Relaxed structures: P-3m1 Nd2O2S(01-11) on P-4m2 AlGaAs2(100) [zincblende (110)]

3 cells of Nd2O2S(01-11) on 4 of AlGaAs2(100), with [1-101] along [021]; the film is strained by +4.9% and −4.5% in the plane and +0.5% along its normal. The learned potential PET-MAD placed the film on the substrate, for up to three pairs of terminations. DFT then relaxed up to 6 Å on each side of the interface, with the rest of the substrate held and the rest of the film rigid, and the same atoms of each slab alone.

The interface (24 Al, 48 As, 24 Ga, 36 Nd, 36 O and 18 S atoms), relaxed in r2SCAN+rVV10:
186
Lattice="7.9918 5.6719 0 -7.9918 5.6719 0 0 0 56" pbc="T T F"
As -2.001 4.082 7.253
As 1.995 4.082 7.253
As -2.001 9.754 7.253
As 1.995 9.754 7.253
Ga -3.999 5.254 7.945
Ga -0.003 5.254 7.945
Ga 3.993 5.254 7.945
Ga -0.003 10.925 7.945
Al -1.998 2.846 9.385
Al 1.998 2.846 9.385
Al -1.998 8.518 9.385
Al 1.998 8.518 9.385
As -0.002 1.431 9.502
As -3.998 7.103 9.502
As -0.002 7.103 9.502
As 3.994 7.103 9.502
As -1.995 4.216 11.457
As 2.001 4.216 11.457
Ga -3.992 5.653 11.5
Ga 0.004 5.654 11.5
Ga 3.999 5.654 11.5
As -1.995 9.888 11.457
As 2.001 9.888 11.457
Ga 0.004 11.325 11.5
As 0 1.421 13.479
Al -1.998 2.836 13.479
Al 1.998 2.836 13.479
As -3.996 7.093 13.479
As 0 7.093 13.479
As 3.996 7.093 13.479
Al -1.998 8.508 13.479
Al 1.998 8.508 13.479
Ga 0 0 15.477
As -1.998 4.251 15.477
As 1.998 4.251 15.477
Ga -3.996 5.672 15.477
Ga 0 5.672 15.477
Ga 3.996 5.672 15.477
As -1.998 9.923 15.477
As 1.998 9.923 15.477
As 0 1.421 17.475
Al -1.998 2.836 17.475
Al 1.998 2.836 17.475
As -3.996 7.093 17.475
As 0 7.093 17.475
As 3.996 7.093 17.475
Al -1.998 8.508 17.475
Al 1.998 8.508 17.475
Ga 0 0 19.473
As -1.998 4.251 19.473
As 1.998 4.251 19.473
Ga -3.996 5.672 19.473
Ga 0 5.672 19.473
Ga 3.996 5.672 19.473
As -1.998 9.923 19.473
As 1.998 9.923 19.473
As 0 1.421 21.471
Al -1.998 2.836 21.471
Al 1.998 2.836 21.471
As -3.996 7.093 21.471
As 0 7.093 21.471
As 3.996 7.093 21.471
Al -1.998 8.508 21.471
Al 1.998 8.508 21.471
Ga 0 0 23.468
As -1.998 4.251 23.468
As 1.998 4.251 23.468
Ga -3.996 5.672 23.468
Ga 0 5.672 23.468
Ga 3.996 5.672 23.468
As -1.998 9.923 23.468
As 1.998 9.923 23.468
As 0.003 1.483 25.371
As 3.991 7.113 25.446
Al -2.01 8.487 25.448
Al -2.011 2.886 25.541
Al 2.006 2.87 25.517
As -4 7.091 25.474
As 0.004 7.08 25.471
Al 2.013 8.515 25.48
Ga 0.05 11.252 27.187
As 5.944 4.355 27.333
Ga 3.899 5.699 27.424
As -5.891 4.285 27.47
Ga -0.023 5.686 27.496
Ga -3.917 5.758 27.532
As 1.951 4.224 27.613
As -2.001 4.223 27.665
As 0.028 1.172 29.162
Al -2.006 2.412 29.44
As -0.045 7.21 29.373
Al -1.92 8.801 29.384
Al 1.97 2.493 29.453
Al 1.953 8.531 29.457
As 3.861 6.904 29.555
As -3.835 7.203 29.565
O -1.796 9.726 30.958
O -1.783 2.487 31.241
S 1.836 9.792 31.596
Nd 7.304 6.036 31.866
O -1.701 6.101 31.915
S 1.717 2.393 32.011
Nd 4.018 4.237 32.205
Nd -0.587 4.258 32.157
Nd -0.592 7.958 32.155
Nd -3.862 6.122 32.409
S 1.737 6.071 32.407
Nd 4.017 7.936 32.385
O 5.233 6.031 33.046
O -2.886 4.101 33.223
O -2.852 8.171 33.184
O -0.087 0.385 34.198
O -0.162 4.158 34.408
O -0.114 8.04 34.433
Nd 0.996 2.287 35.104
Nd 0.986 6.083 35.14
S -4.674 6.098 35.248
Nd 1.007 9.889 35.153
S 3.32 4.201 35.263
S 3.325 7.973 35.279
Nd 5.667 6.08 35.376
Nd -2.344 8.025 35.447
Nd -2.347 4.186 35.459
O -1.186 2.257 36.188
O -1.231 6.108 36.205
O -1.181 9.93 36.206
O 1.452 2.293 37.426
O 1.452 6.074 37.426
O 1.452 9.855 37.426
Nd 2.617 4.145 38.203
Nd -5.374 6.036 38.203
Nd 2.617 7.926 38.203
S -3.06 4.204 38.349
S 4.931 6.095 38.349
S -3.06 7.986 38.349
Nd -0.745 2.365 38.498
Nd -0.745 6.146 38.498
Nd -0.745 9.927 38.498
O 0.418 0.436 39.278
O 0.418 4.217 39.278
O 0.418 7.998 39.278
O 3.068 4.183 40.502
O -4.924 6.074 40.502
O 3.068 7.965 40.502
Nd -3.759 4.145 41.278
Nd 4.233 6.036 41.278
Nd -3.759 7.926 41.278
S -1.444 2.314 41.425
S -1.444 6.095 41.425
S -1.444 9.876 41.425
Nd 0.87 4.255 41.574
Nd -7.121 6.146 41.574
Nd 0.871 8.037 41.574
O 2.034 2.326 42.353
O 2.034 6.108 42.353
O 2.034 9.889 42.353
O -3.325 4.194 43.624
O 4.666 6.085 43.624
O -3.325 7.975 43.624
Nd -2.154 2.304 44.393
Nd 5.838 4.195 44.393
Nd -2.154 6.085 44.393
S 0.177 0.424 44.582
S 0.177 4.205 44.582
S 0.177 7.986 44.582
Nd 2.494 2.316 44.761
Nd -5.498 4.206 44.761
Nd 2.494 6.097 44.761
O 3.666 4.201 45.565
O -4.325 6.091 45.565
O 3.666 7.982 45.565
O -1.652 2.312 46.688
O -1.652 6.093 46.688
O -1.652 9.874 46.688
Nd -0.555 0.418 47.513
Nd -0.555 4.2 47.513
Nd -0.555 7.981 47.513
S 1.738 2.312 47.822
S 1.738 6.093 47.822
S 1.738 9.875 47.822
Nd 4.16 4.202 47.906
Nd -3.832 6.093 47.906
Nd 4.16 7.984 47.906
O -2.672 4.201 48.535
O 5.319 6.091 48.535
O -2.672 7.982 48.535

The strained slab of P-3m1 Nd2O2S(01-11) alone (36 Nd, 36 O and 18 S atoms), relaxed in r2SCAN+rVV10:
90
Lattice="7.9918 5.6719 0 -7.9918 5.6719 0 0 0 30.72" pbc="T T F"
O -1.836 2.355 6.891
O -1.836 6.136 6.891
O -1.836 9.917 6.891
Nd -0.719 4.245 7.523
Nd 7.273 6.136 7.523
Nd -0.719 8.027 7.523
S 1.749 2.355 7.586
S 1.749 6.136 7.586
S 1.749 9.917 7.586
Nd 4.039 4.245 7.919
Nd -3.952 6.136 7.919
Nd 4.039 8.027 7.919
O -2.86 4.245 8.694
O 5.132 6.136 8.694
O -2.86 8.027 8.694
O -0.171 0.466 9.798
O -0.171 4.247 9.798
O -0.171 8.028 9.798
Nd 0.987 2.353 10.55
Nd 0.987 6.134 10.55
Nd 0.987 9.915 10.55
S 3.324 4.244 10.751
S -4.668 6.135 10.751
S 3.324 8.025 10.751
Nd -2.333 4.253 10.944
Nd 5.658 6.143 10.944
Nd -2.333 8.034 10.944
O -1.188 2.364 11.68
O -1.188 6.145 11.68
O -1.188 9.927 11.68
O 1.454 2.336 12.897
O 1.454 6.117 12.897
O 1.454 9.898 12.897
Nd 2.619 4.188 13.674
Nd -5.372 6.079 13.674
Nd 2.619 7.969 13.674
S -3.058 4.247 13.82
S 4.933 6.138 13.82
S -3.058 8.028 13.82
Nd -0.743 2.408 13.969
Nd -0.743 6.189 13.969
Nd -0.743 9.97 13.969
O 0.42 0.478 14.748
O 0.42 4.26 14.748
O 0.42 8.041 14.748
O 3.07 4.226 15.972
O -4.922 6.117 15.972
O 3.07 8.007 15.972
Nd -3.757 4.188 16.749
Nd 4.235 6.079 16.749
Nd -3.757 7.969 16.749
S -1.442 2.357 16.896
S -1.442 6.138 16.896
S -1.442 9.919 16.896
Nd 0.872 4.298 17.044
Nd -7.119 6.189 17.044
Nd 0.873 8.079 17.044
O 2.036 2.369 17.824
O -5.956 4.26 17.824
O 2.036 6.15 17.824
O -3.323 4.237 19.095
O 4.668 6.128 19.095
O -3.323 8.018 19.095
Nd -2.152 2.347 19.864
Nd 5.84 4.238 19.864
Nd -2.152 6.128 19.864
S 0.179 0.467 20.053
S 0.179 4.248 20.053
S 0.179 8.029 20.053
Nd 2.496 2.359 20.232
Nd -5.496 4.249 20.232
Nd 2.496 6.14 20.232
O 3.668 4.244 21.036
O -4.323 6.134 21.036
O 3.668 8.025 21.036
O -1.65 2.355 22.159
O -1.65 6.136 22.159
O -1.65 9.917 22.159
Nd -0.553 0.461 22.983
Nd -0.553 4.242 22.983
Nd -0.553 8.024 22.983
S 1.74 2.355 23.293
S 1.74 6.136 23.293
S 1.74 9.918 23.293
Nd 4.162 4.245 23.377
Nd -3.83 6.136 23.377
Nd 4.162 8.026 23.377
O -2.67 4.244 24.006
O 5.321 6.134 24.006
O -2.671 8.025 24.006

The interface (24 Al, 48 As, 24 Ga, 36 Nd, 36 O and 18 S atoms), relaxed in r2SCAN+rVV10:
186
Lattice="7.9918 5.6719 0 -7.9918 5.6719 0 0 0 56" pbc="T T F"
As -0.009 1.241 7.187
As -4.005 6.913 7.187
As -0.009 6.913 7.187
As 3.987 6.913 7.187
Al -2.006 2.427 7.844
Al 1.989 2.427 7.844
Al -2.006 8.099 7.844
Al 1.989 8.099 7.844
Ga 0 0.022 9.335
Ga -3.996 5.694 9.335
Ga 0 5.694 9.335
Ga 3.996 5.694 9.335
As -5.995 4.26 9.427
As -1.999 4.26 9.427
As 1.997 4.26 9.427
As 5.993 4.26 9.427
As -0.003 1.405 11.401
Al -2 2.828 11.427
Al 1.996 2.828 11.427
As -3.999 7.076 11.401
As -0.003 7.076 11.401
As 3.993 7.076 11.401
Al -2 8.499 11.427
Al 1.996 8.499 11.427
Ga 0 0 13.412
As -1.998 4.251 13.412
As 1.998 4.251 13.412
Ga -3.996 5.672 13.412
Ga 0 5.672 13.412
Ga 3.996 5.672 13.412
As -1.998 9.923 13.412
As 1.998 9.923 13.412
As 0 1.421 15.41
Al -1.998 2.836 15.41
Al 1.998 2.836 15.41
As -3.996 7.093 15.41
As 0 7.093 15.41
As 3.996 7.093 15.41
Al -1.998 8.508 15.41
Al 1.998 8.508 15.41
Ga 0 0 17.408
As -1.998 4.251 17.408
As 1.998 4.251 17.408
Ga -3.996 5.672 17.408
Ga 0 5.672 17.408
Ga 3.996 5.672 17.408
As -1.998 9.923 17.408
As 1.998 9.923 17.408
As 0 1.421 19.406
Al -1.998 2.836 19.406
Al 1.998 2.836 19.406
As -3.996 7.093 19.406
As 0 7.093 19.406
As 3.996 7.093 19.406
Al -1.998 8.508 19.406
Al 1.998 8.508 19.406
Ga 0 0 21.404
As -1.998 4.251 21.404
As 1.998 4.251 21.404
Ga -3.996 5.672 21.404
Ga 0 5.672 21.404
Ga 3.996 5.672 21.404
As -1.998 9.923 21.404
As 1.998 9.923 21.404
As 0 1.421 23.402
Al -1.998 2.836 23.402
Al 1.998 2.836 23.402
As -3.996 7.093 23.402
As 0 7.093 23.402
As 3.996 7.093 23.402
Al -1.998 8.508 23.402
Al 1.998 8.508 23.402
As 5.982 4.288 25.341
As -2.003 4.254 25.399
As 2.007 4.27 25.388
Ga -4.01 5.665 25.398
Ga 0.021 5.677 25.424
As 2.009 9.892 25.445
Ga 0.01 11.324 25.373
Ga 3.982 5.729 25.478
Al -1.945 8.445 27.233
As -0.047 1.471 27.342
As -4.021 7.175 27.334
Al -2.073 2.866 27.424
Al 1.952 2.874 27.383
As 0.085 7.107 27.429
Al 2.064 8.563 27.538
As 3.987 7.032 27.619
Ga 0.031 11.033 28.948
Ga -3.926 5.826 29.337
As -1.878 9.67 29.262
As -2.028 4.265 29.37
Ga 3.989 5.135 29.366
Ga -0.046 5.617 29.388
As 1.851 3.995 29.524
As -5.91 4.331 29.59
O -3.825 6.745 31.072
O 4.174 5.079 31.353
S -0.186 6.774 31.631
O -3.768 3.027 31.807
Nd -2.703 8.699 31.98
Nd -2.671 4.899 32.186
Nd 5.362 6.857 32.242
Nd -6.031 6.821 32.333
S -0.307 3.019 32.42
S -0.327 10.616 32.352
Nd 1.994 4.897 32.451
Nd 2.066 8.737 32.477
O 3.172 2.983 33.127
O -4.876 5.07 33.251
O 3.073 6.747 33.3
O -2.171 8.636 34.304
O -2.162 4.969 34.468
O 5.775 6.795 34.498
Nd -1.048 3.033 35.209
Nd -1.047 6.823 35.234
Nd -1.049 10.571 35.171
S 1.292 1.15 35.344
S 1.279 4.92 35.342
S 1.286 8.698 35.336
Nd 3.621 3.002 35.462
Nd -4.384 4.942 35.53
Nd 3.602 6.79 35.55
O -3.262 3.04 36.29
O 4.751 4.853 36.27
O -3.223 6.831 36.292
O -0.585 3.048 37.507
O -0.585 6.829 37.507
O -0.585 10.611 37.507
Nd 0.58 1.196 38.284
Nd 0.58 4.977 38.284
Nd 0.58 8.758 38.284
S 2.894 3.027 38.43
S -5.097 4.918 38.43
S 2.894 6.808 38.43
Nd -2.783 2.976 38.579
Nd 5.209 4.867 38.579
Nd -2.782 6.757 38.579
O -1.619 4.905 39.358
O 6.373 6.796 39.358
O -1.619 8.686 39.358
O 1.03 1.157 40.582
O 1.03 4.939 40.582
O 1.03 8.72 40.582
Nd 2.196 3.086 41.359
Nd -5.796 4.977 41.359
Nd 2.196 6.867 41.359
S -3.482 3.027 41.506
S 4.51 4.918 41.506
S -3.482 6.808 41.506
Nd -1.167 1.085 41.654
Nd -1.167 4.867 41.654
Nd -1.167 8.648 41.654
O -0.003 3.014 42.434
O -0.003 6.796 42.434
O -0.003 10.577 42.434
O 2.629 3.037 43.705
O -5.363 4.928 43.705
O 2.629 6.819 43.705
Nd -4.191 3.037 44.474
Nd 3.8 4.927 44.474
Nd -4.191 6.818 44.474
S -1.86 4.917 44.663
S 6.132 6.808 44.663
S -1.86 8.698 44.663
Nd 0.456 3.025 44.842
Nd 0.456 6.806 44.842
Nd 0.456 10.587 44.842
O 1.629 4.921 45.646
O -6.363 6.812 45.646
O 1.629 8.703 45.646
O -3.689 3.029 46.769
O 4.303 4.92 46.769
O -3.689 6.81 46.769
Nd -2.592 4.922 47.593
Nd 5.4 6.813 47.593
Nd -2.592 8.704 47.593
S -0.299 3.029 47.903
S -0.299 6.81 47.903
S -0.299 10.591 47.903
Nd 2.123 4.92 47.987
Nd -5.869 6.81 47.987
Nd 2.123 8.701 47.987
O 3.282 3.03 48.616
O -4.71 4.921 48.616
O 3.282 6.812 48.616
